Relaxed point defects in Mg2Ge2As3P (C2)

Each is one defect in a periodic cell, named by the atoms that it adds and removes. Nearby atoms may have rearranged, and its site needn't be the most stable one. Unless it was free, the lattice is the bulk crystal's, which may come from another functional.

One interstitial H atom (As18Ge12HMg12P6, charge +1), relaxed in r2SCAN:
49
Lattice="-3.4533 8.8984 -5.2076 3.4533 8.8984 5.2076 5.5047 0 -10.4165" pbc="T T T"
As 3.152 7.372 -11.831
As 3.184 13.346 -11.775
Mg 1.114 8.809 -11.168
As 5.52 10.178 -10.381
Mg 3.638 5.956 -9.7
Mg 3.638 11.851 -9.684
H 3.714 1.662 -9.101
As 1.623 10.322 -9.076
Ge 6.103 3.025 -8.435
Ge 6.007 8.815 -8.421
Ge 6.02 14.722 -8.406
P 4.136 7.562 -7.81
P 4.13 13.483 -7.804
P 4.131 1.829 -7.739
Ge 2.255 8.821 -7.238
Ge 2.25 14.724 -7.176
Ge 2.142 3.019 -7.131
As 0.414 7.366 -6.641
As 6.616 10.323 -6.589
As 0.391 13.274 -6.639
Mg 4.607 5.953 -5.914
Mg -1.522 8.929 -5.908
Mg 4.615 11.858 -5.915
As 2.73 10.175 -5.257
As 2.734 4.285 -5.165
As 2.687 16.091 -5.219
Mg 7.09 8.632 -4.664
Mg 0.846 5.967 -4.477
Mg 0.883 11.867 -4.505
As 5.08 7.353 -3.761
As -1.101 10.348 -3.757
As 5.085 13.334 -3.813
Ge 3.226 8.859 -3.267
Ge 3.233 2.878 -3.241
Ge 3.222 14.777 -3.243
P 1.382 1.61 -2.597
P 1.376 7.588 -2.601
P 1.391 13.472 -2.611
Ge -0.445 14.758 -1.97
Ge -0.465 2.875 -1.941
Ge -0.485 8.846 -1.939
As 3.834 10.34 -1.426
Mg 1.904 5.962 -0.722
Mg 1.865 11.88 -0.69
As 0.019 4.281 -0.009
As 0.134 16.055 0.007
Mg 4.306 8.914 0.712
As 2.36 7.36 1.437
As 2.37 13.272 1.457

One interstitial H atom (As18Ge12HMg12P6, charge -1), loosely relaxed in r2SCAN:
49
Lattice="-3.4533 8.8984 -5.2076 3.4533 8.8984 5.2076 5.5047 0 -10.4165" pbc="T T T"
As 3.263 13.248 -11.783
As 3.221 7.261 -11.676
Mg 1.219 8.872 -11.143
As 5.531 16.119 -10.35
Mg 3.671 11.832 -9.672
Mg 3.712 5.729 -9.391
As 1.627 10.35 -9.016
Ge 5.994 2.911 -8.422
Ge 6.012 8.874 -8.438
Ge 6.018 14.758 -8.37
P 4.127 1.623 -7.814
H 4.124 4.787 -7.833
P 4.127 7.685 -7.811
P 4.129 13.489 -7.813
Ge 2.239 14.758 -7.256
Ge 2.261 2.907 -7.198
Ge 2.243 8.876 -7.19
As 0.411 7.352 -6.676
As 6.627 10.349 -6.613
As 0.398 13.285 -6.637
Mg 4.545 5.725 -6.239
Mg 4.587 11.834 -5.952
Mg -1.553 8.881 -5.895
As 2.725 16.122 -5.277
As 2.686 4.222 -5.181
As 2.702 10.195 -5.202
Mg 0.853 5.947 -4.507
Mg 7.037 8.871 -4.485
Mg 0.829 11.868 -4.471
As 5.034 7.262 -3.949
As -1.119 10.291 -3.754
As 4.999 13.246 -3.838
Ge 3.247 8.792 -3.28
Ge 3.217 14.762 -3.303
Ge 3.201 2.88 -3.24
P 1.375 1.564 -2.604
P 1.374 7.545 -2.606
P 1.378 13.511 -2.606
Ge -0.451 2.879 -1.97
Ge -0.498 8.791 -1.931
Ge -0.462 14.762 -1.908
As 3.868 10.29 -1.457
Mg 1.896 5.947 -0.704
Mg 1.919 11.868 -0.74
As 0.065 4.22 -0.027
As 0.048 10.194 -0.009
Mg 4.303 8.881 0.685
As 2.352 13.284 1.426
As 2.339 7.351 1.465

One interstitial H atom (As18Ge12HMg12P6, atomic moments summing to 0.5 μB), relaxed in r2SCAN:
49
Lattice="-3.4533 8.8984 -5.2076 3.4533 8.8984 5.2076 5.5047 0 -10.4165" pbc="T T T"
As 3.198 13.297 -11.861
As 3.151 7.356 -11.83
Mg 1.125 8.849 -11.22
As 5.449 10.142 -10.36
Mg 3.635 5.895 -9.698
Mg 3.599 11.874 -9.714
H 3.655 2.019 -9.098
As 1.612 10.325 -9.09
Ge 6.201 2.892 -8.523
Ge 5.99 8.808 -8.396
Ge 6.004 14.73 -8.424
P 4.16 1.867 -7.756
P 4.129 7.524 -7.813
P 4.126 13.479 -7.81
Ge 2.27 8.824 -7.245
Ge 2.255 14.738 -7.189
Ge 2.062 2.916 -7.072
As 0.416 7.386 -6.644
As 6.633 10.312 -6.562
As 0.432 13.252 -6.613
Mg 4.615 5.89 -5.925
Mg -1.523 8.928 -5.891
Mg 4.658 11.878 -5.905
As 2.814 10.142 -5.264
As 2.686 4.281 -5.152
As 2.698 16.126 -5.24
Mg 0.803 5.944 -4.494
Mg 1.037 11.878 -4.487
Mg 7.144 8.818 -4.445
As 5.111 7.355 -3.792
As -0.879 10.309 -3.777
As 5.059 13.306 -3.753
Ge 3.216 8.806 -3.262
Ge 3.237 14.81 -3.251
Ge 3.225 2.886 -3.236
P 1.378 1.606 -2.597
P 1.383 7.509 -2.597
P 1.386 13.54 -2.605
Ge -0.475 2.879 -1.965
Ge -0.474 14.79 -1.961
Ge -0.451 8.798 -1.937
As 3.651 10.307 -1.409
Mg 1.935 5.923 -0.706
Mg 1.732 11.877 -0.717
As 0.05 4.262 -0.031
As 0.071 16.104 0.028
Mg 4.281 8.921 0.7
As 2.344 7.37 1.435
As 2.324 13.252 1.415

One interstitial Al atom (AlAs18Ge12Mg12P6, charge +3), relaxed in r2SCAN:
49
Lattice="-3.4533 8.8984 -5.2076 3.4533 8.8984 5.2076 5.5047 0 -10.4165" pbc="T T T"
As 3.142 7.373 -11.852
As 3.193 13.325 -11.788
Mg 1.145 8.857 -11.143
As 5.509 4.174 -10.406
As 5.512 10.174 -10.399
Al 3.492 2.912 -9.817
Mg 3.647 6.059 -9.695
Mg 3.636 11.844 -9.69
As 1.693 4.385 -8.954
As 1.633 10.333 -9.042
Ge 5.93 8.764 -8.477
Ge 5.987 14.727 -8.416
Ge 6.169 2.891 -8.349
P 4.112 1.714 -7.876
P 4.118 7.554 -7.75
P 4.09 13.5 -7.832
Ge 2.235 8.824 -7.236
Ge 2.206 14.739 -7.206
Ge 2.183 2.913 -7.034
As 0.444 7.306 -6.68
As 6.67 10.344 -6.598
Mg 4.418 11.845 -6.013
Mg 4.623 5.915 -5.898
Mg -1.517 8.854 -5.916
As 2.7 16.113 -5.274
As 2.677 10.136 -5.235
As 2.752 4.268 -5.142
Mg 0.854 5.937 -4.499
Mg 7.138 8.717 -4.5
Mg 0.866 11.866 -4.52
As 5.076 7.356 -3.792
As -1.052 10.281 -3.768
Ge 3.219 8.814 -3.269
Ge 3.144 14.823 -3.3
Ge 3.242 2.877 -3.227
P 1.433 1.554 -2.613
P 1.365 7.546 -2.619
P 1.38 13.461 -2.637
Ge -0.395 2.852 -2.093
Ge -0.447 14.749 -1.953
Ge -0.468 8.805 -1.941
As 3.805 4.388 -1.419
As 3.809 10.301 -1.436
Mg 1.903 6.028 -0.706
Mg 1.867 11.869 -0.721
As 0.095 16.061 0.01
Mg 4.301 8.894 0.697
As 2.341 13.292 1.408
As 2.342 7.379 1.481

One interstitial Al atom (AlAs18Ge12Mg12P6, charge +1), relaxed in r2SCAN:
49
Lattice="-3.4533 8.8984 -5.2076 3.4533 8.8984 5.2076 5.5047 0 -10.4165" pbc="T T T"
As 3.176 13.299 -11.873
As 2.991 7.353 -11.849
Mg 1.068 8.947 -11.119
Mg 3.599 5.905 -9.768
Mg 3.636 11.842 -9.777
As 1.629 10.374 -8.991
Ge 5.964 2.897 -8.47
Ge 5.979 14.732 -8.475
Ge 5.98 8.794 -8.406
P 4.034 13.569 -7.956
P 4.127 7.506 -7.856
P 4.035 1.701 -7.808
Ge 2.297 8.797 -7.234
Ge 2.238 14.848 -7.19
Ge 2.335 3.17 -6.874
As 0.435 7.341 -6.675
As 0.432 13.348 -6.558
As 6.54 10.298 -6.492
Mg 4.482 11.977 -6.11
Mg -1.475 8.945 -5.969
Mg 4.782 6.053 -5.901
As 2.717 10.115 -5.198
As 2.715 16.12 -5.189
As 2.882 4.537 -4.966
Mg 0.673 5.849 -4.542
Mg 7.412 8.752 -4.487
Mg 0.854 11.835 -4.487
As 5.117 7.535 -3.78
Al 5.178 10.358 -3.848
As 5.116 13.217 -3.794
As -1.141 10.303 -3.748
Ge 3.235 14.725 -3.275
Ge 3.248 2.97 -3.151
Ge 2.946 8.66 -3.155
P 1.368 1.653 -2.623
P 1.106 7.351 -2.581
P 1.41 13.429 -2.626
Ge -0.437 14.714 -2.031
Ge -0.518 2.868 -1.917
Ge -0.613 8.766 -1.921
As 3.941 10.363 -1.555
Mg 1.879 11.775 -0.771
Mg 1.874 5.933 -0.649
As 0.212 16.024 -0.093
As 0.005 4.253 -0.002
As 0.012 10.129 0.009
Mg 4.327 8.971 0.657
As 2.386 7.411 1.442
As 2.224 13.151 1.425

One interstitial Al atom (AlAs18Ge12Mg12P6, charge -1), loosely relaxed in r2SCAN:
49
Lattice="-3.4533 8.8984 -5.2076 3.4533 8.8984 5.2076 5.5047 0 -10.4165" pbc="T T T"
As 3.218 7.311 -11.849
Mg 1.283 8.85 -11.034
As 5.519 10.132 -10.363
As 5.437 16.124 -10.434
Mg 4.004 5.86 -9.867
Mg 3.655 11.884 -9.744
As 2.075 4.32 -9.01
As 1.651 10.409 -8.973
Al 1.335 6.646 -8.644
Ge 6.046 14.773 -8.505
Ge 6.02 2.878 -8.411
Ge 5.876 8.778 -8.303
P 3.738 7.547 -8.033
P 4.192 13.511 -7.852
P 4.196 1.557 -7.759
Ge 2.332 14.83 -7.341
Ge 2.339 2.822 -7.143
Ge 2.214 9.043 -7.023
As 6.664 10.446 -6.668
As 6.477 4.452 -6.616
As 0.375 7.501 -6.637
Mg 4.447 6.01 -6.108
Mg -1.678 8.897 -5.988
Mg 4.688 11.956 -5.911
As 2.699 4.268 -5.236
As 2.764 16.017 -5.176
As 2.808 10.362 -5.085
Mg 0.873 6.033 -4.561
Mg 7.072 8.992 -4.554
Mg 0.687 11.839 -4.554
Ge 2.791 13.699 -4.222
As 5.082 7.414 -3.96
As -1.04 4.438 -3.864
As -1.184 10.23 -3.811
Ge 3.241 2.963 -3.275
Ge 3.263 8.856 -3.241
P 1.408 1.662 -2.657
P 1.399 7.586 -2.615
P 1.175 13.367 -2.554
Ge -0.418 2.963 -2.01
Ge -0.468 8.829 -1.958
Ge -0.58 14.759 -1.969
As 3.905 4.482 -1.482
As 3.9 10.292 -1.397
Mg 2.034 6.06 -0.705
Mg 1.875 11.798 -0.704
As 0.335 4.193 -0.051
Mg 4.356 8.875 0.746
As 2.326 7.425 1.462

One interstitial Al atom (AlAs18Ge12Mg12P6, atomic moments summing to 0.4 μB), loosely relaxed in r2SCAN:
49
Lattice="-3.4533 8.8984 -5.2076 3.4533 8.8984 5.2076 5.5047 0 -10.4165" pbc="T T T"
As 3.195 7.333 -11.849
Mg 1.224 8.856 -11.085
Mg 3.9 5.98 -9.752
Mg 3.625 11.883 -9.745
As 1.949 4.403 -8.973
As 1.662 10.35 -8.973
Al 1.214 6.76 -8.773
Ge 6.019 14.767 -8.491
Ge 5.989 2.869 -8.441
Ge 5.996 8.862 -8.444
P 4.157 13.503 -7.855
P 4.157 1.574 -7.782
P 4.092 7.659 -7.811
Ge 2.28 14.797 -7.334
Ge 2.324 2.859 -7.13
Ge 2.327 9.023 -7.024
As 6.63 10.389 -6.659
As 6.525 4.413 -6.649
As 0.506 7.489 -6.626
Mg 4.548 5.959 -5.984
Mg -1.584 8.867 -5.989
Mg 4.698 11.978 -5.908
As 2.726 4.252 -5.201
As 2.679 16.024 -5.226
As 2.838 10.352 -5.086
Mg 0.884 5.991 -4.543
Mg 7.106 8.939 -4.539
Mg 0.714 11.819 -4.538
Ge 2.789 13.685 -4.282
As 5.102 7.411 -3.905
As -1.186 10.245 -3.823
Ge 3.244 2.914 -3.254
Ge 3.261 8.845 -3.238
P 1.395 1.637 -2.624
P 1.395 7.576 -2.623
P 1.218 13.387 -2.574
Ge -0.455 2.922 -2.012
Ge -0.474 8.825 -1.992
Ge -0.55 14.749 -1.97
As 3.853 4.451 -1.478
As 3.889 10.314 -1.411
Mg 1.923 5.983 -0.733
Mg 1.888 11.839 -0.726
As 0.131 4.21 -0.03
As 0 10.186 -0.018
As -0.006 16.12 -0.033
Mg 4.333 8.898 0.734
As 2.338 7.379 1.425
As 2.383 13.319 1.371

One interstitial Al atom (AlAs18Ge12Mg12P6, charge +2, atomic moments summing to 0.5 μB), relaxed in r2SCAN:
49
Lattice="-3.4533 8.8984 -5.2076 3.4533 8.8984 5.2076 5.5047 0 -10.4165" pbc="T T T"
As 3.149 7.366 -11.859
As 3.181 13.323 -11.765
Mg 1.153 8.839 -11.124
Al 3.553 2.921 -9.789
Mg 3.633 6.018 -9.71
Mg 3.654 11.82 -9.689
As 1.638 10.319 -9.037
Ge 5.976 8.744 -8.483
Ge 5.979 14.741 -8.433
Ge 6.176 2.889 -8.333
P 4.148 1.684 -7.833
P 4.112 7.541 -7.786
P 4.094 13.501 -7.842
Ge 2.242 8.82 -7.216
Ge 2.229 14.747 -7.197
Ge 2.184 2.908 -7.087
As 0.401 7.38 -6.632
As 6.583 10.367 -6.603
As 0.384 13.269 -6.647
Mg 4.447 11.856 -5.999
Mg 4.604 5.926 -5.908
Mg -1.561 8.903 -5.912
As 2.733 4.263 -5.174
As 2.691 10.147 -5.228
As 2.703 16.108 -5.241
Mg 0.842 5.941 -4.512
Mg 7.112 8.76 -4.505
Mg 0.886 11.887 -4.507
As 5.077 7.357 -3.79
As -1.038 10.297 -3.769
As 5.086 13.255 -3.818
Ge 3.219 8.816 -3.266
Ge 3.236 2.871 -3.249
Ge 3.167 14.833 -3.231
P 1.396 1.574 -2.625
P 1.375 7.53 -2.622
P 1.379 13.479 -2.612
Ge -0.44 2.864 -2.063
Ge -0.461 8.795 -1.955
Ge -0.459 14.743 -1.953
As 3.809 10.3 -1.432
Mg 1.948 5.997 -0.727
Mg 1.858 11.861 -0.721
As 0.073 4.205 0.02
As 0.018 10.143 0.002
As 0.064 16.085 0.001
Mg 4.291 8.879 0.697
As 2.33 13.296 1.408
As 2.355 7.322 1.452

One interstitial S atom (As18Ge12Mg12P6S, charge -2), relaxed in r2SCAN:
49
Lattice="-3.4533 8.8984 -5.2076 3.4533 8.8984 5.2076 5.5047 0 -10.4165" pbc="T T T"
As 3.219 7.246 -11.784
Mg 1.209 8.757 -11.071
As 5.406 16.198 -10.321
Mg 4.181 5.863 -9.815
Mg 3.587 11.859 -9.668
As 1.632 10.261 -8.99
Ge 6.016 14.743 -8.469
Ge 6.042 2.8 -8.388
As 2.368 4.841 -8.418
Ge 5.933 9.07 -8.425
P 4.185 7.628 -7.998
P 4.203 1.474 -7.77
P 4.194 13.471 -7.781
Ge 2.215 8.649 -7.258
Ge 2.249 14.706 -7.31
Ge 2.392 2.816 -7.173
As 0.305 7.242 -6.705
As 6.384 4.396 -6.554
As 0.404 13.261 -6.648
As 6.571 10.486 -6.529
Mg 4.223 5.782 -6.284
Mg -1.59 8.838 -5.897
Mg 5.008 12.411 -5.604
As 2.718 10.018 -5.357
As 2.664 16.06 -5.303
As 2.679 4.059 -5.114
Mg 0.885 5.894 -4.517
Mg 6.915 8.888 -4.474
Mg 0.876 11.873 -4.514
S 3.147 12.523 -4.167
As 4.985 7.213 -3.999
As -1.045 10.262 -3.771
Ge 3.209 8.754 -3.343
Ge 3.013 14.629 -3.332
Ge 3.215 2.792 -3.169
P 1.353 1.492 -2.619
P 1.384 7.485 -2.564
P 0.965 13.641 -2.583
Ge -0.438 2.859 -2.004
Ge -0.474 8.771 -1.951
Ge -0.766 14.864 -1.817
As 3.862 10.303 -1.528
Mg 1.887 11.949 -0.928
Mg 2.049 6.004 -0.627
As 0.377 4.076 -0.059
As 0.016 10.285 -0.088
Mg 4.281 8.872 0.627
As 2.361 13.251 1.346
As 2.223 7.49 1.532

One interstitial S atom (As18Ge12Mg12P6S), loosely relaxed in r2SCAN:
49
Lattice="-3.4533 8.8984 -5.2076 3.4533 8.8984 5.2076 5.5047 0 -10.4165" pbc="T T T"
As 3.134 7.3 -11.86
As 3.43 13.495 -11.904
Mg 1.181 8.796 -11.059
As 5.304 10.11 -10.405
Mg 3.469 11.873 -9.828
Mg 3.615 5.884 -9.687
As 1.628 10.282 -8.953
Ge 6.536 3.122 -8.599
Ge 5.958 8.815 -8.463
Ge 5.965 14.73 -8.477
P 4.085 13.454 -7.894
P 4.143 7.492 -7.805
P 3.42 1.196 -7.668
Ge 2.306 8.796 -7.159
Ge 2.246 14.724 -7.19
S 5.157 2.188 -7.071
Ge 1.881 2.813 -7.099
As 6.592 10.323 -6.656
As 0.438 7.361 -6.627
As 0.412 13.25 -6.598
Mg 4.617 5.773 -5.996
Mg 4.66 11.898 -5.966
Mg -1.473 8.961 -5.911
As 2.697 4.164 -5.218
As 2.885 10.123 -5.228
As 2.728 16.084 -5.217
Mg 6.929 8.774 -4.606
Mg 0.827 5.856 -4.538
Mg 1.154 11.922 -4.477
As 4.979 7.236 -3.822
As -0.774 10.335 -3.831
As 5.059 13.259 -3.766
Ge 3.158 8.746 -3.255
Ge 3.222 2.852 -3.21
Ge 3.271 14.794 -3.246
P 1.365 1.582 -2.623
P 1.313 7.462 -2.636
P 1.41 13.605 -2.582
Ge -0.492 2.85 -2.025
Ge -0.505 8.767 -1.979
Ge -0.326 15.014 -1.988
As 3.445 10.307 -1.419
Mg 1.902 5.921 -0.711
Mg 1.519 11.887 -0.732
As -0.002 4.238 -0.058
As 0.078 16.25 0.064
Mg 4.343 8.962 0.611
As 2.371 7.459 1.355
As 2.287 13.232 1.362

One interstitial S atom (As18Ge12Mg12P6S, charge -1, atomic moments summing to 0.5 μB), loosely relaxed in r2SCAN:
49
Lattice="-3.4533 8.8984 -5.2076 3.4533 8.8984 5.2076 5.5047 0 -10.4165" pbc="T T T"
As 3.101 7.298 -11.856
As 3.398 13.574 -11.747
Mg 1.174 8.857 -11.114
As 5.386 4.21 -10.527
As 5.331 10.068 -10.438
Mg 3.492 11.848 -9.819
Mg 3.579 5.872 -9.718
As 1.62 10.277 -8.959
Ge 5.948 8.785 -8.483
Ge 5.956 14.728 -8.468
P 4.088 13.445 -7.855
P 4.108 7.482 -7.83
P 3.525 1.29 -7.735
Ge 2.277 8.781 -7.163
Ge 2.238 14.711 -7.178
S 5.276 2.249 -7.147
Ge 1.927 2.819 -7.119
As 6.57 10.303 -6.695
As 0.402 7.361 -6.607
As 0.408 13.224 -6.586
Mg 4.596 5.82 -5.966
Mg -1.467 9.016 -5.874
Mg 4.661 11.871 -5.938
As 2.692 4.165 -5.218
As 2.873 10.093 -5.216
As 2.734 16.103 -5.224
Mg 6.969 8.807 -4.618
Mg 0.817 5.857 -4.518
Mg 1.109 11.873 -4.472
As 5.028 7.252 -3.814
As -0.762 10.287 -3.775
As 5.033 13.271 -3.762
Ge 3.214 2.847 -3.214
Ge 3.193 8.725 -3.227
Ge 3.244 14.802 -3.241
P 1.338 1.599 -2.621
P 1.378 7.411 -2.593
P 1.371 13.62 -2.611
Ge -0.551 2.877 -2.074
Ge -0.49 8.688 -2.002
Ge -0.356 15.025 -1.925
As 3.507 10.303 -1.402
Mg 1.532 11.858 -0.796
Mg 1.846 5.822 -0.675
As 0.113 16.28 0.09
Mg 4.307 8.925 0.648
As 2.249 13.237 1.289
As 2.345 7.397 1.357
Ge 1.218 3.303 1.789

One interstitial Cu atom (As18CuGe12Mg12P6, charge -1), relaxed in r2SCAN:
49
Lattice="-3.4533 8.8984 -5.2076 3.4533 8.8984 5.2076 5.5047 0 -10.4165" pbc="T T T"
As 3.092 7.382 -11.864
As 3.142 13.278 -11.787
Mg 1.114 8.893 -11.102
As 5.429 16.168 -10.453
As 5.306 4.29 -10.296
Mg 3.525 6.03 -9.671
Mg 3.766 11.835 -9.732
As 1.79 10.312 -8.971
Ge 5.92 14.783 -8.505
Ge 5.925 2.932 -8.419
Cu -0.125 8.722 -8.424
Ge 6.029 8.837 -8.42
P 4.108 13.473 -7.861
P 4.09 1.606 -7.795
P 4.181 7.554 -7.768
Ge 2.236 2.894 -7.214
Ge 2.202 14.663 -7.182
Ge 2.355 8.806 -7.105
As 6.673 10.371 -6.667
As 0.52 7.243 -6.536
Mg 4.686 11.865 -5.986
Mg 4.614 5.908 -5.878
Mg -1.519 8.81 -5.88
As 2.736 4.198 -5.226
As 2.759 10.211 -5.178
As 2.666 16.081 -5.203
Mg 7.002 8.939 -4.532
Mg 0.819 11.886 -4.527
Mg 0.861 5.802 -4.385
As 5.073 7.353 -3.759
As -1.158 10.358 -3.793
As 5.058 13.297 -3.83
Ge 3.263 2.792 -3.29
Ge 3.203 8.816 -3.225
Ge 3.192 14.72 -3.227
P 1.558 1.314 -2.736
P 1.33 7.544 -2.609
P 1.319 13.475 -2.593
Ge -0.301 2.91 -1.967
Ge -0.531 8.828 -1.994
Ge -0.534 14.768 -1.973
As 3.708 4.351 -1.472
As 3.813 10.355 -1.443
Mg 1.709 5.865 -0.7
Mg 1.88 11.918 -0.669
As 0.065 10.134 -0.026
Mg 4.231 8.825 0.605
As 2.296 7.306 1.385
As 2.267 13.308 1.479

One interstitial Cu atom (As18CuGe12Mg12P6, charge -3), relaxed in r2SCAN:
49
Lattice="-3.4533 8.8984 -5.2076 3.4533 8.8984 5.2076 5.5047 0 -10.4165" pbc="T T T"
Ge 2.752 10.917 -12.393
As 3.225 7.272 -11.772
Mg 1.2 8.835 -11.132
As 5.425 16.126 -10.394
Mg 4.282 5.936 -9.764
Mg 3.553 11.936 -9.757
As 1.597 10.38 -9.032
As 2.316 4.46 -8.867
Cu 4.727 3.595 -8.471
Ge 5.97 9.004 -8.442
Ge 5.995 14.75 -8.438
P 3.919 1.441 -7.859
P 4.105 7.721 -7.881
P 4.131 13.488 -7.789
Ge 2.247 14.799 -7.287
Ge 2.195 2.778 -7.17
Ge 2.197 8.911 -7.203
As 0.365 7.347 -6.799
As 6.24 4.499 -6.625
As 6.616 10.491 -6.648
As 0.425 13.324 -6.635
Mg 4.218 5.927 -6.078
Mg -1.612 8.859 -5.94
Mg 4.726 12.063 -5.717
As 2.711 16.141 -5.31
As 2.553 4.142 -5.177
As 2.717 10.303 -5.211
Mg 0.775 5.982 -4.623
Mg 6.958 8.877 -4.622
Mg 0.727 11.937 -4.428
As 4.984 7.323 -3.96
As -1.16 10.269 -3.756
Ge 3.295 14.529 -3.453
Ge 3.215 8.858 -3.307
Ge 3.178 2.892 -3.202
P 1.329 1.568 -2.665
P 1.43 7.498 -2.682
P 1.16 13.661 -2.638
Ge -0.417 2.999 -2.016
Ge -0.426 8.732 -2.041
Ge -0.732 14.736 -1.919
As 3.654 10.362 -1.455
Mg 1.713 11.984 -0.867
Mg 1.936 5.997 -0.737
As 0.478 4.03 -0.058
As -0.022 10.21 -0.076
Mg 4.277 8.882 0.616
As 2.314 13.297 1.297
As 2.243 7.439 1.455

One interstitial Cu atom (As18CuGe12Mg12P6, charge -2, atomic moments summing to 0.5 μB), loosely relaxed in r2SCAN:
49
Lattice="-3.4533 8.8984 -5.2076 3.4533 8.8984 5.2076 5.5047 0 -10.4165" pbc="T T T"
Ge 2.765 10.917 -12.358
As 3.174 7.314 -11.831
Mg 1.182 8.891 -11.16
As 5.457 16.119 -10.431
Mg 4.03 5.922 -9.783
Mg 3.56 11.932 -9.767
As 1.602 10.378 -9.026
As 1.999 4.436 -8.942
Cu 4.768 3.598 -8.456
Ge 5.976 8.932 -8.457
Ge 5.984 14.755 -8.468
P 3.895 1.519 -7.889
P 4.105 7.656 -7.859
P 4.124 13.486 -7.817
Ge 2.151 2.805 -7.156
Ge 2.228 8.906 -7.204
Ge 2.25 14.769 -7.243
As 6.351 4.497 -6.682
As 0.37 7.41 -6.711
As 6.614 10.43 -6.67
As 0.4 13.32 -6.625
Mg 4.371 5.939 -5.988
Mg -1.631 8.928 -5.914
Mg 4.683 11.957 -5.835
As 2.751 16.131 -5.28
As 2.612 4.182 -5.196
As 2.723 10.26 -5.21
Mg 0.787 5.951 -4.594
Mg 6.996 8.874 -4.615
Mg 0.766 11.901 -4.461
As 5.035 7.337 -3.884
As -1.154 10.303 -3.729
Ge 3.224 8.839 -3.288
Ge 3.319 14.704 -3.337
Ge 3.188 2.905 -3.211
P 1.329 1.614 -2.654
P 1.429 7.49 -2.682
P 1.298 13.595 -2.663
Ge -0.471 2.997 -2.033
Ge -0.423 8.727 -2.048
Ge -0.608 14.748 -1.985
As 3.677 10.327 -1.427
Mg 1.73 11.923 -0.835
Mg 1.891 5.99 -0.735
As 0.321 4.113 -0.079
As -0.028 10.169 -0.069
Mg 4.316 8.891 0.656
As 2.294 13.289 1.286
As 2.298 7.428 1.417

One interstitial Cu atom (As36CuGe24Mg24P12, charge +1), relaxed in r2SCAN:
97
Lattice="-0.7009 8.8984 -10.4159 12.4113 -5.9322 -0.0012 -6.9066 -5.9322 -10.4153" pbc="T T T"
P 3.431 -1.299 -18.22
P -2.766 1.607 -18.224
Ge -4.627 2.876 -17.58
Ge 1.523 -0.045 -17.497
As -0.306 -1.557 -17.009
As -6.505 1.431 -17.044
Mg 3.92 -3.004 -16.335
Mg -2.278 -0.005 -16.318
As 2.058 -4.675 -15.622
As -4.145 -1.697 -15.625
As 2.075 1.304 -15.565
As -4.133 4.234 -15.618
Mg 0.203 -2.978 -14.888
Mg -6.002 0.011 -14.924
Mg 6.399 -0.025 -14.892
Mg 0.168 2.966 -14.887
As 4.43 -7.454 -14.237
As -1.777 -4.508 -14.217
As 4.393 -1.539 -14.222
As -1.796 1.417 -14.193
Ge -3.629 -3.039 -13.663
Ge 2.561 -6.01 -13.648
Ge 2.548 -0.071 -13.615
Ge -3.645 2.892 -13.643
P 0.688 -7.275 -13.024
P -5.474 -4.34 -13.04
P 6.889 -4.304 -13.03
P 0.677 -1.344 -13.003
P 6.87 1.606 -12.997
P 0.688 4.588 -13.008
Ge 5.078 -8.995 -12.478
Ge -1.187 -6.01 -12.398
Ge 5.022 -3.04 -12.398
Ge -1.197 -0.078 -12.368
Ge 5.006 2.885 -12.377
Ge -1.184 5.847 -12.378
As 3.17 -4.514 -11.833
As -3.066 -1.549 -11.823
As 3.158 1.421 -11.798
As -3.045 4.389 -11.821
Mg 1.136 -8.901 -11.148
Mg -5.009 -5.95 -11.13
Mg 7.39 -5.903 -11.137
Mg 1.197 -2.97 -11.122
Mg 7.391 -0.016 -11.11
Mg 1.176 2.957 -11.119
As 5.522 -7.67 -10.422
As -0.689 -4.654 -10.435
As 5.512 -1.699 -10.419
As -0.691 1.268 -10.405
As 5.517 4.233 -10.409
As -0.666 7.194 -10.413
Cu 3.587 -9.051 -9.743
Mg 3.644 -5.905 -9.694
Mg -2.544 -2.957 -9.698
Mg 3.649 -0.01 -9.684
Mg 9.861 2.901 -9.707
Mg -2.565 2.953 -9.704
Mg 3.634 5.919 -9.702
As 1.675 -7.472 -8.956
As -4.501 -4.529 -9
As 7.868 -4.516 -9
As 1.669 -1.545 -8.997
As 7.867 1.426 -8.99
As 1.664 4.385 -8.997
Ge -0.237 -5.979 -8.453
Ge 6.108 -8.977 -8.386
Ge 6.011 -3.044 -8.448
Ge -0.19 -0.079 -8.439
Ge 6.011 2.892 -8.436
Ge -0.194 5.847 -8.439
P 4.148 -4.312 -7.799
P -2.057 -1.345 -7.795
P 10.344 -1.348 -7.816
P 4.147 1.625 -7.801
Ge 8.493 -6 -7.173
Ge 2.272 -3.046 -7.18
Ge 8.477 -0.086 -7.179
Ge 2.271 2.886 -7.179
As 6.635 -7.455 -6.585
As 0.42 -4.523 -6.617
As 6.614 -1.544 -6.63
As 0.413 1.421 -6.623
Mg 4.642 -5.923 -5.905
Mg -1.56 -2.974 -5.907
Mg 10.849 -2.976 -5.933
Mg 4.639 -0.011 -5.919
As 8.971 -4.653 -5.195
As 2.772 -1.707 -5.207
Mg 7.087 -2.967 -4.502
Mg 0.9 -0.021 -4.517
As 5.123 -4.506 -3.778
As -1.082 -1.533 -3.772
Ge 9.427 -6.047 -3.246
Ge 3.258 -3.046 -3.229
As 10.115 -4.494 -1.429
As 3.874 -1.548 -1.411
